Relaxed structures from a DFT study of the perfect 60° dislocation in InAs (F-43m)

They can include metastable forms and reference structures, such as a clean host or a free molecule. Learned potentials proposed many of the starting structures, and made any amorphous part.

A clean dipole's atoms and cell (144 As and 144 In atoms), relaxed in r2SCAN:
288
Lattice="20.3677 -21.2419 -0.9761 24.3951 21.2419 0.4312 0 0 8.6403" pbc="T T T"
As 24.779 -3.99 -0.054
In 19.731 -3.088 -0.059
In 27.274 -3.104 -0.05
As 22.476 -7.516 0.138
In 24.965 -6.639 0.103
As 17.309 -4.026 0.052
As 32.678 -3.707 0.103
As 22.268 -18.15 0.228
In 24.811 -17.239 0.217
As 24.98 -14.584 0.239
In 27.511 -13.721 0.241
As 27.574 -11.046 0.205
In 22.542 -10.165 0.215
In 30.095 -10.153 0.23
As 30.107 -7.451 0.151
In 17.51 -6.652 0.223
In 32.616 -6.449 0.207
In 17.396 -17.269 0.293
In 20.022 -13.71 0.281
As 20.061 -11.065 0.278
As 17.545 -14.625 0.36
In 15.144 -10.194 0.421
As 15.07 -7.576 0.432
In 35.383 -2.996 0.43
As 11.877 -0.619 0.351
In 12.502 -3.174 0.474
As 12.684 -11.089 0.564
As 43.57 -0.489 0.611
In 38.728 0.444 0.643
In 10.182 -6.851 0.672
As 36.166 -0.425 0.739
As 7.682 -7.588 0.798
As 10.17 -4.275 0.845
As 39.309 3.047 0.799
In 37.097 7.549 0.924
In 5.544 -3.039 0.962
In 34.595 4.205 0.986
As 34.597 6.798 1.037
In 1.343 0.476 1.142
As 32.167 3.263 1.075
In 32.088 11.05 1.143
As 6.223 -0.463 1.177
In 8.826 0.41 1.172
As 9.534 2.999 1.218
In 29.655 7.592 1.214
As 29.611 10.207 1.243
In 12.22 3.722 1.304
As 12.183 6.457 1.287
As 27.224 6.635 1.344
As 14.699 10.154 1.293
In 24.709 11.053 1.347
In 27.251 14.632 1.336
In 27.366 4.001 1.399
As 19.78 6.602 1.424
In 14.681 7.448 1.359
In 22.267 7.493 1.411
As 22.229 10.144 1.382
In 17.218 11.033 1.365
As 17.298 13.707 1.368
As 24.775 13.7 1.386
In 19.827 14.572 1.408
As 27.451 17.271 1.434
As 15.471 -0.596 1.503
As 17.447 3.045 1.487
As 24.945 3.049 1.513
In 19.935 3.948 1.517
As 20.059 17.223 1.477
In 22.599 18.145 1.48
In 17.885 0.41 1.706
As 22.948 -0.491 1.788
As 30.36 -0.45 1.777
In 25.393 0.431 1.776
As 21.003 -3.992 2.122
As 28.652 -3.947 2.147
In 23.467 -3.103 2.079
In 32.532 0.884 2.135
In 16.056 -3.123 2.195
In 31.176 -3.012 2.201
As 26.263 -7.504 2.276
In 21.212 -6.632 2.292
In 28.77 -6.614 2.293
As 18.564 -18.189 2.443
In 21.067 -17.245 2.394
As 21.242 -14.599 2.435
In 23.741 -13.697 2.399
As 31.334 -11.108 2.404
As 23.796 -11.044 2.377
In 18.832 -10.173 2.443
In 26.301 -10.167 2.357
As 18.752 -7.538 2.383
As 33.867 -7.423 2.392
In 16.363 -13.7 2.531
In 36.421 -6.617 2.548
As 16.367 -11.073 2.568
In 13.841 -6.707 2.607
As 13.692 -4.099 2.615
As 36.613 -3.948 2.598
In 11.448 -10.259 2.741
In 39.214 -3.104 2.665
As 11.414 -7.663 2.813
As 39.866 -0.507 2.796
In 42.406 0.44 2.778
In 35.175 0.716 2.942
In 6.511 -6.675 2.977
In 9.084 -3.307 3.037
In 38.224 4.049 2.973
As 6.595 -4.052 3.103
As 35.747 3.275 3.122
As 38.29 6.663 3.067
In 30.956 4.172 3.243
In 33.375 7.629 3.213
As 2.509 -0.451 3.298
In 5.059 0.478 3.332
As 33.333 10.228 3.287
As 9.795 -0.763 3.363
As 5.666 3.09 3.352
In 8.265 3.924 3.373
As 8.384 6.597 3.382
As 30.907 6.77 3.359
In 10.936 7.423 3.434
In 13.454 11.105 3.437
In 28.394 11.084 3.417
In 14.054 0.239 3.528
As 13.605 2.916 3.488
As 15.99 6.581 3.536
In 25.985 7.522 3.508
As 18.479 10.142 3.531
As 25.935 10.161 3.5
In 20.982 11.027 3.543
As 28.427 13.711 3.483
As 28.607 3.105 3.565
In 16.098 3.905 3.612
As 23.525 6.608 3.574
In 18.496 7.477 3.574
As 21.061 13.681 3.565
In 23.56 14.592 3.554
As 23.79 17.237 3.632
In 26.293 18.188 3.606
As 21.232 3.058 3.698
In 23.692 3.964 3.659
As 19.205 -0.484 3.909
In 21.658 0.43 3.911
In 29.073 0.508 3.892
As 26.673 -0.498 3.974
As 24.779 -3.99 4.266
In 19.731 -3.088 4.262
In 27.274 -3.104 4.27
In 24.965 -6.639 4.423
As 17.309 -4.026 4.373
As 32.677 -3.707 4.423
As 22.268 -18.15 4.548
In 24.811 -17.239 4.537
As 27.574 -11.046 4.525
In 22.542 -10.165 4.535
As 22.476 -7.516 4.458
As 30.107 -7.451 4.471
In 17.51 -6.652 4.543
In 32.616 -6.449 4.527
In 17.396 -17.269 4.613
As 24.981 -14.584 4.559
In 20.022 -13.71 4.601
In 27.511 -13.721 4.561
As 20.061 -11.065 4.598
In 30.095 -10.153 4.55
As 17.545 -14.625 4.68
In 15.144 -10.194 4.741
As 11.877 -0.62 4.673
As 15.07 -7.576 4.753
In 12.503 -3.175 4.793
In 35.382 -2.996 4.75
As 12.684 -11.089 4.884
As 43.57 -0.489 4.931
In 10.182 -6.852 4.992
In 38.727 0.444 4.963
As 7.682 -7.588 5.118
As 36.164 -0.425 5.059
As 39.309 3.047 5.119
As 10.171 -4.275 5.165
In 37.097 7.549 5.244
In 5.544 -3.04 5.282
In 34.595 4.205 5.306
As 32.167 3.264 5.396
As 34.597 6.798 5.357
As 6.221 -0.463 5.497
In 8.822 0.411 5.492
In 1.344 0.476 5.462
As 9.533 2.998 5.538
In 29.655 7.592 5.534
In 32.088 11.049 5.464
In 12.219 3.721 5.625
As 12.183 6.457 5.607
As 14.699 10.154 5.613
As 29.611 10.206 5.563
In 27.366 4.001 5.719
As 19.78 6.602 5.744
As 27.224 6.635 5.664
In 14.681 7.448 5.679
In 22.267 7.493 5.731
As 22.229 10.144 5.703
In 17.218 11.033 5.685
In 24.709 11.053 5.667
As 17.298 13.707 5.688
As 24.775 13.7 5.706
In 19.827 14.572 5.728
In 27.251 14.632 5.656
As 15.472 -0.597 5.823
As 17.447 3.045 5.807
As 24.945 3.049 5.833
In 19.936 3.948 5.837
As 20.059 17.223 5.797
As 27.451 17.271 5.754
In 22.599 18.145 5.8
In 17.885 0.41 6.026
As 22.947 -0.491 6.108
As 30.36 -0.45 6.098
In 25.393 0.431 6.096
As 21.003 -3.992 6.443
In 23.467 -3.103 6.399
As 28.652 -3.947 6.467
In 16.056 -3.123 6.515
In 31.177 -3.012 6.521
In 32.532 0.885 6.456
As 26.263 -7.504 6.596
In 21.212 -6.632 6.612
In 28.77 -6.614 6.613
In 21.067 -17.245 6.714
In 23.741 -13.697 6.719
As 31.334 -11.108 6.724
As 23.796 -11.044 6.697
In 26.301 -10.167 6.678
As 18.752 -7.538 6.703
As 33.867 -7.423 6.712
As 18.564 -18.189 6.763
As 21.242 -14.599 6.755
In 18.832 -10.173 6.763
In 16.363 -13.7 6.851
As 16.367 -11.074 6.889
In 13.841 -6.706 6.928
In 36.421 -6.617 6.869
As 13.691 -4.099 6.935
As 36.613 -3.948 6.918
In 39.214 -3.104 6.985
In 11.448 -10.258 7.061
As 11.414 -7.663 7.133
As 39.866 -0.507 7.116
In 42.406 0.44 7.097
In 6.511 -6.675 7.297
In 35.175 0.716 7.263
In 38.225 4.048 7.293
As 6.596 -4.051 7.423
In 9.085 -3.308 7.357
As 35.747 3.275 7.442
As 38.29 6.663 7.388
In 33.375 7.629 7.533
As 2.509 -0.451 7.618
In 30.956 4.173 7.563
As 33.334 10.228 7.607
As 9.795 -0.763 7.681
In 5.059 0.479 7.654
As 5.666 3.09 7.672
In 8.265 3.924 7.693
As 8.384 6.598 7.703
As 30.907 6.771 7.679
In 28.394 11.084 7.737
In 14.054 0.239 7.847
As 13.605 2.916 7.808
In 10.936 7.423 7.754
In 25.985 7.522 7.829
As 25.935 10.161 7.82
In 13.454 11.105 7.757
As 28.427 13.711 7.803
As 28.607 3.105 7.885
In 16.098 3.905 7.932
As 15.99 6.581 7.857
As 23.525 6.608 7.894
In 18.496 7.477 7.894
As 18.479 10.142 7.851
In 20.982 11.027 7.864
As 21.061 13.681 7.885
In 23.56 14.592 7.874
In 26.293 18.188 7.926
As 21.232 3.058 8.018
In 23.692 3.964 7.98
As 23.79 17.237 7.952
As 19.205 -0.484 8.229
In 21.658 0.43 8.231
In 29.072 0.508 8.212
As 26.672 -0.498 8.294
